Relaxed crystal structures

RuTeSe (P2/m), relaxed in r2SCAN:
{"group": "P2/m", "cell": {"a": 5.162, "b": 3.915, "c": 6.236, "beta": 93.01}, "sites": [["Ru", "1a", 0, 0, 0], ["Ru", "1h", 0.5, 0.5, 0.5], ["Se", "2m", 0.2199, 0, 0.3689], ["Te", "2n", 0.2786, 0.5, 0.8633]]}

RuTeSe (Pca21), relaxed in r2SCAN:
{"group": "Pca2_1", "cell": {"a": 6.218, "b": 6.207, "c": 6.223}, "sites": [["Ru", "4a", 0.9961, 0.7571, 0.003], ["Se", "4a", 0.3765, 0.1242, 0.3792], ["Te", "4a", 0.622, 0.3693, 0.6246]]}

Ru2TeSe3 (R-3), relaxed in r2SCAN:
{"group": "R-3", "cell": {"a": 8.728, "c": 10.373}, "sites": [["Ru", "3a", 0, 0, 0], ["Ru", "9e", 0.5, 0, 0], ["Te", "6c", 0, 0, 0.3703], ["Se", "18f", 0.2484, 0.9925, 0.8746]]}

Ru2Se3Br (R-3), relaxed in r2SCAN:
{"group": "R-3", "cell": {"a": 8.517, "c": 10.491}, "sites": [["Ru", "3a", 0, 0, 0], ["Ru", "9e", 0.5, 0, 0], ["Br", "6c", 0, 0, 0.3581], ["Se", "18f", 0.2484, 0.9951, 0.8742]]}
